Relaxed surfaces of CuScO2 (R-3m)

Miller indices refer to the conventional cell with roughly a = 3.2 Å, c = 17.1 Å. A slab's termination, or an adsorbate's site, needn't be the most stable one. Unless it was free, the lattice is the bulk crystal's, which may come from another functional.

A (11-20) slab with H2O added as an adsorbate (10 Cu, 2 H, 21 O and 10 Sc atoms), relaxed in r2SCAN with the first 16 atoms held:
43
Lattice="-3.7132 5.677 0 -7.4264 -5.677 0 0 0 21.3314" pbc="T T F"
O -7.591 -3.876 6.274
O -5.415 -1.799 6.273
O -5.735 1.8 6.273
O -3.558 3.879 6.272
Sc -3.718 -2.838 6.369
Cu -5.574 0.001 6.372
Cu -0.005 0.001 6.371
Sc -1.861 2.84 6.369
Sc -6.503 -2.838 7.715
Sc -4.646 2.84 7.716
O -8.366 -1.809 7.813
O -2.796 -1.809 7.812
O -8.353 1.811 7.814
O -2.783 1.811 7.812
Cu -8.359 0.001 7.883
Cu -2.791 0.001 7.882
O -7.437 -3.836 9.417
Sc -3.701 -2.825 9.437
O -5.569 -1.814 9.387
Cu -11.125 0.007 9.414
Cu -5.559 0.022 9.41
O -5.564 1.855 9.428
Sc -1.875 2.835 9.412
O -3.709 3.852 9.42
Cu -8.401 -0.023 10.919
O -8.38 -1.837 11.028
Cu -2.834 -0.02 10.972
O -8.387 1.789 10.982
O -2.791 1.792 11.023
Sc -6.483 -2.766 11.05
O -2.818 -1.826 11.053
Sc -4.67 2.888 11.14
O -5.392 -1.738 12.435
Cu -5.557 0.049 12.395
Cu -11.118 0.016 12.485
Sc -7.507 2.718 12.533
Sc -1.853 2.777 12.458
O -5.709 1.837 12.572
O -3.487 3.894 12.572
O -7.471 -3.836 12.673
H -6.052 -3.865 13.649
O -8.84 1.721 14.04
H -8.752 0.8 14.302

A (11-20) slab with H2O added as an adsorbate (10 Cu, 2 H, 21 O and 10 Sc atoms), relaxed in r2SCAN with the first 16 atoms held:
43
Lattice="-3.7132 5.677 0 -7.4264 -5.677 0 0 0 21.3314" pbc="T T F"
O -7.591 -3.876 6.274
O -5.415 -1.799 6.273
O -5.735 1.8 6.273
O -3.558 3.879 6.272
Sc -3.718 -2.838 6.369
Cu -5.574 0.001 6.372
Cu -0.005 0.001 6.371
Sc -1.861 2.84 6.369
Sc -6.503 -2.838 7.715
Sc -4.646 2.84 7.716
O -8.366 -1.809 7.813
O -2.796 -1.809 7.812
O -8.353 1.811 7.814
O -2.783 1.811 7.812
Cu -8.359 0.001 7.883
Cu -2.791 0.001 7.882
O -7.436 -3.828 9.435
O -5.561 -1.789 9.355
Cu -11.114 0.012 9.434
Cu -5.553 0.042 9.392
O -5.557 1.867 9.425
Sc -1.883 2.825 9.421
O -3.699 3.854 9.426
Sc -3.687 -2.819 9.456
Cu -8.444 -0.016 10.907
O -8.433 1.793 10.943
Sc -6.442 -2.669 10.985
O -8.388 -1.834 11.047
Cu -2.822 -0.018 11.01
O -2.825 -1.822 11.052
O -2.771 1.8 11.067
Sc -4.714 2.884 11.143
O -5.398 -1.742 12.41
Cu -5.551 0.041 12.371
Cu -11.116 0.011 12.506
O -5.717 1.824 12.543
Sc -1.902 2.851 12.477
Sc -7.58 2.604 12.621
O -3.52 3.896 12.588
O -7.44 -3.813 12.805
H -6.653 -3.751 13.416
O -8.698 1.673 14.002
H -8.489 0.953 14.597

A (11-20) slab with NH3 added as an adsorbate (10 Cu, 3 H, 1 N, 20 O and 10 Sc atoms), relaxed in r2SCAN with the first 16 atoms held:
44
Lattice="-3.7132 5.677 0 -7.4264 -5.677 0 0 0 21.3314" pbc="T T F"
O -7.591 -3.876 6.274
O -5.415 -1.799 6.273
O -5.735 1.8 6.273
O -3.558 3.879 6.272
Sc -3.718 -2.838 6.369
Cu -5.574 0.001 6.372
Cu -0.005 0.001 6.371
Sc -1.861 2.84 6.369
Sc -6.503 -2.838 7.715
Sc -4.646 2.84 7.716
O -8.366 -1.809 7.813
O -2.796 -1.809 7.812
O -8.353 1.811 7.814
O -2.783 1.811 7.812
Cu -8.359 0.001 7.883
Cu -2.791 0.001 7.882
O -7.431 -3.837 9.419
Sc -3.707 -2.825 9.434
O -5.57 -1.822 9.404
Cu -11.123 0.008 9.41
Cu -5.559 0.015 9.414
O -5.568 1.85 9.421
Sc -1.866 2.833 9.41
O -3.705 3.854 9.414
Cu -8.395 -0.022 10.937
O -8.376 -1.833 11.024
O -2.81 -1.821 11.043
Cu -2.832 -0.015 10.959
O -8.379 1.785 11
O -2.795 1.796 11.007
Sc -6.488 -2.791 11.085
Sc -4.66 2.889 11.121
Cu -5.538 0.033 12.406
Sc -1.863 2.783 12.447
O -5.385 -1.756 12.477
Cu -11.125 0.009 12.487
Sc -7.471 2.726 12.52
O -7.522 -3.853 12.634
O -5.684 1.826 12.552
O -3.503 3.89 12.575
H -5.897 -3.913 13.877
N -8.67 1.762 14.303
H -8.48 0.816 14.613
H -5.021 -3.328 15.127

A (11-20) slab with NH3 added as an adsorbate (10 Cu, 3 H, 1 N, 20 O and 10 Sc atoms), relaxed in r2SCAN with the first 16 atoms held:
44
Lattice="-3.7132 5.677 0 -7.4264 -5.677 0 0 0 21.3314" pbc="T T F"
O -7.591 -3.876 6.274
O -5.415 -1.799 6.273
O -5.735 1.8 6.273
O -3.558 3.879 6.272
Sc -3.718 -2.838 6.369
Cu -5.574 0.001 6.372
Cu -0.005 0.001 6.371
Sc -1.861 2.84 6.369
Sc -6.503 -2.838 7.715
Sc -4.646 2.84 7.716
O -8.366 -1.809 7.813
O -2.796 -1.809 7.812
O -8.353 1.811 7.814
O -2.783 1.811 7.812
Cu -8.359 0.001 7.883
Cu -2.791 0.001 7.882
O -7.433 -3.837 9.418
Sc -3.708 -2.825 9.434
O -5.572 -1.822 9.403
Cu -11.127 0.008 9.408
Cu -5.561 0.015 9.415
O -5.569 1.85 9.422
Sc -1.868 2.833 9.41
O -3.707 3.854 9.412
Cu -8.395 -0.023 10.931
O -8.378 -1.834 11.025
O -2.811 -1.822 11.043
Cu -2.835 -0.017 10.958
O -8.38 1.785 11
O -2.798 1.795 11.007
Sc -6.49 -2.79 11.085
Sc -4.663 2.888 11.122
Cu -5.54 0.03 12.408
Sc -1.865 2.78 12.447
Cu -7.415 -5.665 12.49
O -5.389 -1.76 12.481
Sc -7.476 2.722 12.521
O -7.522 -3.852 12.638
O -5.686 1.823 12.553
O -3.505 3.891 12.575
H -5.872 -3.969 13.892
N -8.64 1.725 14.303
H -8.397 0.779 14.575
H -4.99 -3.397 15.148

A (11-20) slab (10 Cu, 20 O and 10 Sc atoms), relaxed in r2SCAN with the first 16 atoms held:
40
Lattice="-3.7132 5.677 0 -7.4264 -5.677 0 0 0 21.3314" pbc="T T F"
O -7.591 -3.876 6.274
O -5.415 -1.799 6.273
O -5.735 1.8 6.273
O -3.558 3.879 6.272
Sc -3.718 -2.838 6.369
Cu -5.574 0.001 6.372
Cu -0.005 0.001 6.371
Sc -1.861 2.84 6.369
Sc -6.503 -2.838 7.715
Sc -4.646 2.84 7.716
O -8.366 -1.809 7.813
O -2.796 -1.809 7.812
O -8.353 1.811 7.814
O -2.783 1.811 7.812
Cu -8.359 0.001 7.883
Cu -2.791 0.001 7.882
O -7.434 -3.842 9.415
Sc -3.718 -2.836 9.416
O -5.572 -1.833 9.417
Cu -5.572 0.001 9.416
Cu -0.001 0.001 9.416
O -5.577 1.836 9.415
Sc -1.862 2.839 9.416
O -3.716 3.844 9.416
Cu -8.365 0 10.95
Cu -2.795 0 10.95
O -8.366 -1.81 11.02
O -2.796 -1.809 11.02
O -8.353 1.81 11.018
O -2.784 1.81 11.018
Sc -6.503 -2.839 11.115
Sc -4.646 2.839 11.116
Sc -3.718 -2.84 12.463
Cu -5.57 -0.001 12.46
Sc -1.861 2.837 12.463
Cu -3.713 5.676 12.462
O -7.59 -3.879 12.557
O -5.414 -1.801 12.56
O -5.733 1.798 12.556
O -3.557 3.876 12.561
